Relaxed surfaces of La10Si8O3 (P6/mmm)

Miller indices refer to the conventional cell with roughly a = 11.0 Å, c = 4.7 Å. A slab's termination, or an adsorbate's site, needn't be the most stable one. Unless it was free, the lattice is the bulk crystal's, which may come from another functional.

A (10-10) slab (10 La, 3 O and 8 Si atoms), relaxed in RPBE:
21
Lattice="4.7005 0 0 0 11.0827 0 0 0 25.2379" pbc="T T F"
La 2.35 2.517 7.825
O 0 3.079 8.092
La 0 5.367 8.782
Si 2.35 0.167 9.592
Si 2.35 6.771 10.424
Si 2.35 4.336 10.497
La 0 2.085 10.589
La 0 9.096 10.639
Si 2.35 3.15 12.619
La 0 5.568 12.619
Si 2.35 7.9 12.619
O 0 10.74 12.619
La 2.35 11.081 12.619
La 0 2.085 14.649
La 0 9.096 14.598
Si 2.35 4.336 14.741
Si 2.35 6.771 14.813
Si 2.35 0.167 15.646
La 0 5.367 16.456
O 0 3.079 17.145
La 2.35 2.517 17.413

A (10-10) slab with H added as an adsorbate (1 H, 20 La, 6 O and 16 Si atoms), relaxed in RPBE with the first 26 atoms held:
43
Lattice="9.4009 0 0 0 11.0827 0 0 0 25.2379" pbc="T T F"
La 2.35 2.517 6.575
La 7.051 2.517 6.575
O 0 3.079 6.842
O 4.7 3.079 6.842
La 0 5.367 7.532
La 4.7 5.367 7.532
Si 2.35 0.167 8.342
Si 7.051 0.167 8.342
Si 2.35 4.336 9.247
Si 7.051 4.336 9.247
Si 2.35 6.771 9.174
Si 7.051 6.771 9.174
La 0 2.085 9.339
La 4.7 2.085 9.339
La 0 9.096 9.389
La 4.7 9.096 9.389
Si 2.35 3.15 11.369
Si 7.051 3.15 11.369
La 0 5.568 11.369
La 4.7 5.568 11.369
Si 2.35 7.9 11.369
Si 7.051 7.9 11.369
O 0 10.74 11.369
O 4.7 10.74 11.369
La 2.35 11.081 11.369
La 7.051 11.081 11.369
La 4.7 9.098 13.342
La 0 2.098 13.414
La 4.7 2.088 13.415
Si 2.359 4.335 13.484
Si 7.042 4.335 13.484
Si 2.39 6.755 13.525
Si 7.011 6.755 13.525
La 0 9.03 13.568
Si 2.369 0.201 14.393
Si 7.032 0.201 14.393
La 4.7 5.372 15.199
La 0 5.536 15.192
H 0 7.806 15.567
O 0 3.051 15.936
O 4.7 3.125 15.917
La 2.315 2.541 16.167
La 7.086 2.541 16.167

A (10-10) slab with OH added as an adsorbate (1 H, 20 La, 7 O and 16 Si atoms), relaxed in RPBE with the first 26 atoms held:
44
Lattice="9.4009 0 0 0 11.0827 0 0 0 25.2379" pbc="T T F"
La 2.35 2.517 6.575
La 7.051 2.517 6.575
O 0 3.079 6.842
O 4.7 3.079 6.842
La 0 5.367 7.532
La 4.7 5.367 7.532
Si 2.35 0.167 8.342
Si 7.051 0.167 8.342
Si 2.35 4.336 9.247
Si 7.051 4.336 9.247
Si 2.35 6.771 9.174
Si 7.051 6.771 9.174
La 0 2.085 9.339
La 4.7 2.085 9.339
La 0 9.096 9.389
La 4.7 9.096 9.389
Si 2.35 3.15 11.369
Si 7.051 3.15 11.369
La 0 5.568 11.369
La 4.7 5.568 11.369
Si 2.35 7.9 11.369
Si 7.051 7.9 11.369
O 0 10.74 11.369
O 4.7 10.74 11.369
La 2.35 11.081 11.369
La 7.051 11.081 11.369
La 4.702 9.101 13.343
La 0 2.106 13.415
La 4.702 2.085 13.42
Si 2.36 4.333 13.489
Si 7.041 4.326 13.484
Si 2.389 6.748 13.51
Si 6.994 6.74 13.502
La 0.021 9.042 13.616
Si 2.372 0.221 14.39
Si 7.034 0.189 14.411
La 4.701 5.375 15.202
La 9.392 5.6 15.228
O 9.344 7.935 15.832
O 4.701 3.143 15.934
O 0 3.097 15.952
La 2.307 2.567 16.169
La 7.095 2.565 16.168
H 8.56 8.297 16.28

A (10-10) slab with OH added as an adsorbate (1 H, 20 La, 7 O and 16 Si atoms), relaxed in RPBE with the first 26 atoms held:
44
Lattice="9.4009 0 0 0 11.0827 0 0 0 25.2379" pbc="T T F"
La 2.35 2.517 6.575
La 7.051 2.517 6.575
O 0 3.079 6.842
O 4.7 3.079 6.842
La 0 5.367 7.532
La 4.7 5.367 7.532
Si 2.35 0.167 8.342
Si 7.051 0.167 8.342
Si 2.35 4.336 9.247
Si 7.051 4.336 9.247
Si 2.35 6.771 9.174
Si 7.051 6.771 9.174
La 0 2.085 9.339
La 4.7 2.085 9.339
La 0 9.096 9.389
La 4.7 9.096 9.389
Si 2.35 3.15 11.369
Si 7.051 3.15 11.369
La 0 5.568 11.369
La 4.7 5.568 11.369
Si 2.35 7.9 11.369
Si 7.051 7.9 11.369
O 0 10.74 11.369
O 4.7 10.74 11.369
La 2.35 11.081 11.369
La 7.051 11.081 11.369
La 0.026 2.093 13.436
La 4.675 2.093 13.436
La 0.006 9.106 13.355
La 4.694 9.105 13.355
Si 7.051 4.344 13.48
Si 2.35 4.362 13.468
Si 2.35 6.786 13.566
Si 7.051 6.777 13.567
Si 2.35 0.103 14.362
Si 7.051 0.173 14.389
La 4.704 5.344 15.201
La 9.397 5.343 15.2
O 4.744 3.078 15.864
O 9.357 3.078 15.865
La 7.051 2.484 16.202
La 2.349 2.387 16.423
O 2.344 2.045 18.573
H 2.34 1.759 19.496

A (10-10) slab with N added as an adsorbate (20 La, 1 N, 6 O and 16 Si atoms), relaxed in RPBE with the first 26 atoms held:
43
Lattice="9.4009 0 0 0 11.0827 0 0 0 25.2379" pbc="T T F"
La 2.35 2.517 6.575
La 7.051 2.517 6.575
O 0 3.079 6.842
O 4.7 3.079 6.842
La 0 5.367 7.532
La 4.7 5.367 7.532
Si 2.35 0.167 8.342
Si 7.051 0.167 8.342
Si 2.35 4.336 9.247
Si 7.051 4.336 9.247
Si 2.35 6.771 9.174
Si 7.051 6.771 9.174
La 0 2.085 9.339
La 4.7 2.085 9.339
La 0 9.096 9.389
La 4.7 9.096 9.389
Si 2.35 3.15 11.369
Si 7.051 3.15 11.369
La 0 5.568 11.369
La 4.7 5.568 11.369
Si 2.35 7.9 11.369
Si 7.051 7.9 11.369
O 0 10.74 11.369
O 4.7 10.74 11.369
La 2.35 11.081 11.369
La 7.051 11.081 11.369
Si 2.349 4.346 13.387
La 0.005 9.111 13.365
La 4.696 9.112 13.365
La 0.056 2.084 13.486
La 4.642 2.086 13.486
Si 7.05 4.366 13.489
Si 2.35 6.802 13.491
Si 7.05 6.78 13.574
Si 2.348 0.113 14.355
Si 7.051 0.149 14.393
La 0.349 5.348 15.479
La 4.345 5.348 15.478
O 4.724 2.976 15.874
O 9.375 2.975 15.876
La 7.049 2.496 16.149
La 2.348 2.597 16.472
N 2.349 4.843 16.504

A (10-10) slab (20 La, 6 O and 16 Si atoms), relaxed in RPBE with the first 26 atoms held:
42
Lattice="9.4009 0 0 0 11.0827 0 0 0 25.2379" pbc="T T F"
La 2.35 2.517 6.575
La 7.051 2.517 6.575
O 0 3.079 6.842
O 4.7 3.079 6.842
La 0 5.367 7.532
La 4.7 5.367 7.532
Si 2.35 0.167 8.342
Si 7.051 0.167 8.342
Si 2.35 4.336 9.247
Si 7.051 4.336 9.247
Si 2.35 6.771 9.174
Si 7.051 6.771 9.174
La 0 2.085 9.339
La 4.7 2.085 9.339
La 0 9.096 9.389
La 4.7 9.096 9.389
Si 2.35 3.15 11.369
Si 7.051 3.15 11.369
La 0 5.568 11.369
La 4.7 5.568 11.369
Si 2.35 7.9 11.369
Si 7.051 7.9 11.369
O 0 10.74 11.369
O 4.7 10.74 11.369
La 2.35 11.081 11.369
La 7.051 11.081 11.369
La 0 9.099 13.348
La 4.701 9.099 13.348
La 0.001 2.088 13.405
La 4.699 2.088 13.405
Si 2.35 4.338 13.495
Si 7.051 4.335 13.494
Si 2.35 6.771 13.565
Si 7.051 6.769 13.559
Si 2.35 0.172 14.393
Si 7.051 0.168 14.394
La 4.702 5.37 15.204
La 9.4 5.37 15.204
O 0.002 3.078 15.905
O 4.698 3.078 15.905
La 2.35 2.52 16.171
La 7.051 2.518 16.168

A (10-10) slab with CO added as an adsorbate (1 C, 20 La, 7 O and 16 Si atoms), relaxed in RPBE with the first 26 atoms held:
44
Lattice="9.4009 0 0 0 11.0827 0 0 0 25.2379" pbc="T T F"
La 2.35 2.517 6.575
La 7.051 2.517 6.575
O 0 3.079 6.842
O 4.7 3.079 6.842
La 0 5.367 7.532
La 4.7 5.367 7.532
Si 2.35 0.167 8.342
Si 7.051 0.167 8.342
Si 2.35 4.336 9.247
Si 7.051 4.336 9.247
Si 2.35 6.771 9.174
Si 7.051 6.771 9.174
La 0 2.085 9.339
La 4.7 2.085 9.339
La 0 9.096 9.389
La 4.7 9.096 9.389
Si 2.35 3.15 11.369
Si 7.051 3.15 11.369
La 0 5.568 11.369
La 4.7 5.568 11.369
Si 2.35 7.9 11.369
Si 7.051 7.9 11.369
O 0 10.74 11.369
O 4.7 10.74 11.369
La 2.35 11.081 11.369
La 7.051 11.081 11.369
Si 7.051 4.349 13.447
La 4.723 9.117 13.374
La 9.379 9.117 13.374
La 4.747 2.082 13.487
La 9.354 2.081 13.486
Si 2.35 4.38 13.471
Si 7.051 6.802 13.482
Si 2.35 6.78 13.57
Si 7.051 0.082 14.322
Si 2.35 0.126 14.382
La 5 5.385 15.51
La 9.102 5.386 15.509
O 0.084 2.96 15.779
O 4.617 2.96 15.779
La 2.35 2.467 16.174
La 7.051 2.617 16.422
O 7.051 6.203 16.702
C 7.051 4.861 16.849

A (10-10) slab (20 La, 6 O and 16 Si atoms), relaxed in r2SCAN:
42
Lattice="4.6793 0 0 0 10.982 0 0 0 34.6614" pbc="T T F"
La 2.34 8.608 7.861
O 0 8.066 8.176
La 0 5.761 8.693
Si 2.34 10.905 9.65
Si 2.34 4.302 10.319
La 0 2.03 10.438
Si 2.34 6.708 10.458
La 0 8.943 10.645
Si 2.34 3.087 12.434
La 0 5.467 12.517
Si 2.34 7.834 12.613
La 2.34 10.967 12.635
O 0 10.923 12.936
La 0 1.975 14.51
Si 2.34 4.223 14.555
Si 2.34 6.616 14.644
La 0 8.932 14.628
Si 2.34 10.958 15.833
La 0 5.383 16.519
La 2.34 2.669 17.29
O 0 8.405 17.286
O 0 2.914 17.375
La 2.34 8.16 17.371
La 0 10.874 18.142
Si 2.34 5.467 18.829
Si 2.34 1.125 20.017
La 0 3.441 20.034
Si 2.34 9.714 20.106
La 0 7.466 20.151
O 0 5.432 21.725
Si 2.34 2.343 22.048
La 2.34 5.476 22.027
La 0 10.958 22.144
Si 2.34 8.578 22.227
La 0 3.452 24.016
Si 2.34 1.217 24.204
La 0 7.521 24.223
Si 2.34 9.793 24.343
Si 2.34 5.414 25.011
La 0 0.27 25.968
O 0 2.575 26.485
La 2.34 3.117 26.801

A (21-31) slab (40 La, 12 O and 32 Si atoms), relaxed in r2SCAN with the first 37 atoms held:
84
Lattice="11.9373 0 0 -1.3831 14.3622 0 0 0 27.0426" pbc="T T F"
La 2.325 12.012 11.498
Si 9.637 4.352 11.621
La 0.491 6.145 11.636
Si 7.517 12.308 11.664
Si 5.683 6.346 11.909
La 8.72 1.181 11.958
La 0.226 2.496 12.096
O 6.194 2.496 12.096
La -0.466 9.677 12.096
La 5.503 9.677 12.096
La 3.668 3.81 12.234
Si 5.323 13.008 12.283
Si 3.488 7.047 12.528
Si 2.751 0.64 12.571
La 10.514 13.209 12.556
La 8.68 7.342 12.694
Si 8.614 10.589 12.902
O 1.143 4.109 13.521
La 7.111 4.109 13.521
O 0.451 11.29 13.521
Si 4.225 11.991 14.14
La 5.543 0.875 14.349
Si 10.734 1.171 14.514
Si -0.466 7.578 14.472
La 2.325 9.371 14.487
La 10.554 4.407 14.809
Si 7.517 9.572 14.76
La 2.06 5.722 14.947
O 8.028 5.722 14.947
La 1.368 12.903 14.947
La 7.337 12.903 14.947
Si 8.54 1.872 15.134
La 5.503 7.036 15.084
La 1.794 2.072 15.407
Si 4.586 3.866 15.422
Si 5.323 10.272 15.379
La 10.514 10.568 15.544
La 1.978 12.097 7.901
O 7.857 11.906 8.423
Si 0.587 5.693 8.562
Si 8.078 1.205 8.949
La 0.551 8.708 8.856
La 9.105 13.695 8.904
La 10.682 3.067 8.966
Si 5.71 9.165 8.96
La 9.681 6.569 9.059
La 5.733 12.25 9.137
Si 3.905 3.261 9.186
Si 3.424 9.78 9.289
La 3.738 6.561 9.368
O 2.71 13.47 9.391
Si -0.384 11.731 9.618
La 1.956 0.704 9.677
Si 1.704 3.917 9.681
La 8.573 10.114 9.672
La 6.841 4.084 9.925
Si 6.78 7.302 9.998
La 5.405 0.931 10.375
O 11.448 0.743 10.614
O 10.543 7.871 10.749
Si 2.398 8.792 11.291
Si 10.444 13.796 15.722
O 3.935 0.223 16.213
O 2.793 7.591 16.361
La 8.827 7.158 16.632
Si 7.473 0.828 17.037
La 4.233 12.599 17.101
La 7.238 4.035 17.299
Si 1.436 10.897 17.285
Si 0.654 4.257 17.433
O 9.996 9.06 17.36
La 0.132 7.811 17.456
La 10.502 1.68 17.646
Si 9.31 12.821 17.619
La 7.631 10.194 17.797
Si 10.399 4.971 17.862
La 3.752 8.962 17.87
La 4.575 1.558 18.064
Si 6.156 7.259 18.078
Si 7.03 13.26 18.08
La 3.749 5.012 18.204
La 0.104 13.568 18.351
Si 1.66 2.319 18.456
O 5.405 3.6 18.649

A (0001) slab (30 La, 9 O and 24 Si atoms), relaxed in r2SCAN with the first 21 atoms held:
63
Lattice="10.982 0 0 -5.491 9.5107 0 0 0 27.3382" pbc="T T F"
La 0 0 12.499
O 5.491 0 12.499
La 3.454 1.994 12.499
La 7.528 1.994 12.499
La 0 3.988 12.499
O -2.746 4.755 12.499
O 2.746 4.755 12.499
La 5.491 5.523 12.499
La -2.037 7.517 12.499
La 2.037 7.517 12.499
Si 2.385 0 14.839
La 5.491 0 14.839
Si 8.597 0 14.839
Si -1.193 2.066 14.839
Si 1.193 2.066 14.839
Si 5.491 3.17 14.839
La -2.746 4.755 14.839
La 2.746 4.755 14.839
Si 0 6.34 14.839
Si -4.298 7.445 14.839
Si 4.298 7.445 14.839
O 5.502 0.531 7.804
O 2.28 5.011 7.804
O -3.059 5.298 7.778
La 7.332 1.92 7.945
La 0.162 4.121 7.945
La 3.609 1.927 7.973
La 5.639 5.497 7.989
La 2.017 7.349 7.973
La -2.089 7.375 7.989
La -5.486 9.503 8.214
Si 5.501 3.203 10.117
Si -0.033 6.348 10.117
Si 2.422 0.015 10.196
Si 8.559 0.003 10.183
Si -1.207 2.091 10.155
Si 1.209 2.1 10.183
La -2.726 4.721 10.188
La 2.792 4.732 10.189
Si 4.267 7.421 10.196
La -0.004 9.459 10.189
Si -4.299 7.446 10.255
La -5.49 9.509 17.084
La 3.506 2.025 17.2
La 7.476 2.024 17.2
La 0 4.049 17.2
La 5.491 5.462 17.2
La -1.985 7.486 17.2
La 1.985 7.487 17.2
O -2.743 4.751 17.339
O 2.747 4.754 17.34
O 0 9.508 17.34
Si 2.311 0 19.258
Si 8.671 0 19.258
Si -1.155 2.001 19.256
Si 1.156 2.001 19.258
Si 5.491 3.17 19.287
Si 0 6.341 19.287
Si -4.335 7.509 19.261
Si 4.336 7.509 19.258
La -2.745 4.754 19.691
La 2.746 4.754 19.691
La 0.001 9.509 19.691

A (21-31) slab (40 La, 12 O and 32 Si atoms), relaxed in r2SCAN with the first 37 atoms held:
84
Lattice="11.9373 0 0 -1.3831 14.3622 0 0 0 26.4234" pbc="T T F"
Si 3.849 5.856 11.045
Si 4.586 12.263 11.002
La 7.377 14.056 11.017
La 3.668 9.092 11.339
Si 0.631 14.257 11.29
La 1.834 3.226 11.477
La 7.803 3.226 11.477
O 1.143 10.407 11.477
La 7.111 10.407 11.477
La 10.554 11.721 11.614
Si 1.654 6.557 11.664
Si 11.757 0.595 11.909
La 6.846 6.757 11.937
Si 9.637 8.551 11.952
La 5.012 0.891 12.074
Si 4.946 4.138 12.283
O 8.72 4.839 12.902
La 2.06 12.02 12.902
O 8.028 12.02 12.902
Si 0.557 5.539 13.521
La 0.491 8.786 13.73
Si 7.803 1.126 13.852
La 10.594 2.92 13.867
Si 5.683 9.082 13.895
Si 3.849 3.12 14.14
La 5.503 12.318 14.19
La 3.668 6.451 14.327
La 9.637 6.451 14.327
O 2.977 13.633 14.327
La 8.946 13.633 14.327
La 1.834 0.585 14.465
Si 3.488 9.783 14.514
Si 1.654 3.821 14.76
La 8.68 9.983 14.787
Si -0.466 11.776 14.803
La 6.846 4.116 14.925
Si 6.78 7.364 15.134
Si 7.47 13.683 7.962
La 8.941 2.497 8.153
Si 2.118 2.804 8.347
Si 3.015 9.11 8.283
La 5.597 10.994 8.342
La 6.035 0.177 8.407
La 5.355 7.258 8.483
La 1.726 5.83 8.635
Si 10.776 11.198 8.561
La 0.054 0.107 8.759
Si -0.168 3.307 8.758
La 9.003 8.42 8.895
O 10.962 7.178 9.019
Si 8.571 11.844 9.036
Si 7.669 5.275 9.182
La 4.938 3.552 9.256
La 1.813 12.026 9.294
Si 3.115 0.89 9.377
La 0.376 8.912 9.763
O 6.151 8.653 10.115
O 6.771 1.443 10.161
Si 10.669 2.339 10.685
La 10.575 5.61 10.747
O 10.947 1.146 15.734
O 10.544 8.141 15.758
La 5.151 0.806 16.032
Si 2.405 8.78 16.392
La 8.584 1.087 16.723
La 0.595 6.007 16.699
La 2.21 11.992 16.663
Si 9.506 4.425 16.832
Si 7.509 12.236 16.782
O 6.452 2.652 17.021
La 5.444 9.598 17.047
Si 5.737 6.344 17.118
Si 5.292 12.887 17.232
La 3.417 3.859 17.292
Si 2.464 0.735 17.421
La -0.444 9.533 17.45
La 0.009 2.484 17.484
Si 3.452 6.941 17.464
La 8.589 7.427 17.578
La 10.636 12.954 17.599
Si 8.519 10.374 17.858
O 1.288 4.234 17.984
O 0.366 11.559 18.04
La 7.152 4.014 18.533

A (10-10) slab (20 La, 6 O and 16 Si atoms), relaxed in r2SCAN with the first 21 atoms held:
42
Lattice="4.6793 0 0 0 10.982 0 0 0 33.8941" pbc="T T F"
O 0 0 12.575
La 2.34 0 12.575
Si 2.34 3.106 12.575
La 0 5.491 12.575
Si 2.34 7.876 12.575
La 0 2.037 14.569
Si 2.34 4.298 14.641
Si 2.34 6.684 14.641
La 0 8.945 14.569
Si 2.34 0 15.746
La 0 5.491 16.563
O 0 2.746 17.331
La 2.34 2.746 17.331
O 0 8.237 17.331
La 2.34 8.237 17.331
La 0 0 18.098
Si 2.34 5.491 18.916
Si 2.34 1.193 20.02
Si 2.34 9.789 20.02
La 0 3.454 20.092
La 0 7.528 20.092
La 2.34 2.592 7.82
La 2.34 8.39 7.82
O 0 3.02 8.147
O 0 7.962 8.147
La 0 5.491 8.736
Si 2.34 0 9.423
Si 2.34 4.291 10.496
Si 2.34 6.691 10.496
La 0 2.042 10.552
La 0 8.94 10.552
O 0 5.491 21.705
La 2.34 5.491 22.018
La 0 0 22.102
Si 2.34 2.363 22.13
Si 2.34 8.619 22.13
La 0 3.514 24.152
La 0 7.468 24.152
Si 2.34 1.203 24.264
Si 2.34 9.779 24.264
Si 2.34 5.491 24.9
La 0 0 25.799

A (11-21) slab (30 La, 9 O and 24 Si atoms), relaxed in r2SCAN with the first 22 atoms held:
63
Lattice="11.9373 0 0 -3.2174 11.4956 0 0 0 27.3317" pbc="T T F"
Si 5.683 7.492 11.615
Si 6.78 5.52 12.389
Si 3.488 8.017 12.389
La 8.68 8.143 12.703
La 5.503 10.554 12.703
La 0.226 0.297 13.162
O 6.194 0.297 13.162
Si 9.637 2.213 13.162
O -1.383 6.045 13.162
Si -0.466 9.877 13.162
La 3.668 1.537 13.622
La 0.491 3.947 13.622
Si 5.683 4.073 13.936
Si 2.391 6.57 13.936
Si 3.488 4.599 14.709
O 1.143 1.506 14.943
La 7.111 1.506 14.943
La 8.68 4.844 14.943
La -0.466 7.254 14.943
La 5.503 7.254 14.943
La 2.325 9.664 14.943
Si 7.517 9.91 15.177
O 5.874 7.744 8.356
La 6.922 5.991 9.255
La 3.903 8.28 9.255
La 7.241 9.546 9.332
Si 9.436 7.582 9.756
Si 4.758 11.13 9.756
O 8.698 3.215 10.014
O 0.752 9.243 10.014
La 10.458 1.704 10.184
La -1.178 10.531 10.184
Si 3.915 1.787 10.523
Si 0.666 4.252 10.523
Si 1.692 2.23 11.129
La 9.753 4.941 11.182
La 2.13 10.724 11.182
La 6.964 2.411 11.315
La 0.445 7.356 11.315
O 8.029 10.585 11.297
La 3.668 4.835 11.547
Si 8.579 7.875 15.927
Si 5.272 10.384 15.927
La 10.543 1.402 16.178
La -1.492 10.531 16.178
Si 4.603 0.78 16.792
Si -0.49 4.643 16.792
La 1.958 2.581 16.886
O 8.077 2.737 16.879
O 0.459 8.516 16.879
La 5.562 3.991 17.015
La 2.344 6.432 17.015
Si 7.514 6.391 17.576
Si 4.13 8.959 17.576
Si 5.177 6.824 18.064
La 7.457 0.546 18.285
La -1.484 7.328 18.285
La 7.159 9.438 18.398
Si 0.342 0.451 18.6
La 9.217 3.767 18.573
La 1.143 9.892 18.573
Si 10.098 0.869 19.284
Si -1.885 9.959 19.284

A (20-21) slab (40 La, 12 O and 32 Si atoms), relaxed in r2SCAN with the first 30 atoms held:
84
Lattice="10.982 0 0 5.491 13.343 0 0 0 28.7625" pbc="T T F"
La 3.454 5.143 12.554
La 7.528 5.143 12.554
La 2.746 1.533 12.823
La 8.237 1.533 12.823
La 5.491 8.205 12.823
Si 8.597 8.205 12.823
Si 13.367 8.205 12.823
La 7.528 11.267 13.092
La 14.436 11.267 13.092
Si 10.982 0.404 13.935
La 10.982 3.721 13.952
Si 9.789 6.732 14.272
Si 12.175 6.732 14.272
O 2.746 3.174 14.491
O 8.237 3.174 14.491
O 5.491 9.846 14.491
La 10.982 9.846 14.491
Si 9.789 12.959 14.709
Si 12.175 12.959 14.709
La 5.491 2.627 15.029
Si 5.491 5.945 15.047
La 7.528 8.425 15.889
La 14.436 8.425 15.889
La 2.746 4.815 16.158
La 8.237 4.815 16.158
La 5.491 11.487 16.158
Si 8.597 11.487 16.158
Si 13.367 11.487 16.158
La 2.037 1.206 16.427
La 8.945 1.206 16.427
La 10.982 3.713 8.137
Si 9.815 6.519 8.253
Si 12.149 6.519 8.253
O 8.59 9.853 8.336
O 13.374 9.853 8.336
La 10.982 9.529 8.397
O 5.491 3.057 8.501
Si 10.982 12.759 8.663
La 8.066 11.842 9.099
La 13.898 11.842 9.099
La 3.656 2.005 9.338
La 7.326 2.005 9.338
La 5.491 5.146 9.336
Si 2.384 4.983 9.545
Si 8.598 4.983 9.545
La 7.737 8.284 9.697
La 14.227 8.284 9.697
Si 5.491 10.509 10.629
La 10.982 0.485 10.887
Si 9.783 3.495 10.987
Si 12.181 3.495 10.987
O 8.082 13.209 11.094
O 13.882 13.209 11.094
La 10.982 6.643 11.262
O 5.491 6.237 11.391
Si 9.786 9.751 11.45
Si 12.178 9.751 11.45
La 10.982 12.688 11.658
Si 5.491 2.654 11.789
La 10.982 6.989 17.308
Si 10.982 3.661 17.424
Si 9.771 9.946 17.619
Si 12.193 9.946 17.619
O 10.982 0.066 17.673
La 10.982 13.086 17.689
O 2.739 6.566 17.846
O 8.243 6.566 17.846
Si 4.298 2.859 18.03
Si 6.684 2.859 18.03
La 5.491 5.855 18.14
Si 5.491 9.206 18.399
La 7.651 11.64 19.104
La 14.313 11.64 19.104
Si 3.111 1.323 19.446
Si 7.871 1.323 19.446
La 10.982 1.263 19.618
La 2.005 4.424 19.662
La 8.977 4.424 19.662
La 8.142 7.934 19.685
La 13.822 7.934 19.685
Si 10.982 6.873 20.394
La 10.982 10.188 20.468
Si 9.823 13.019 20.627
Si 12.141 13.019 20.627
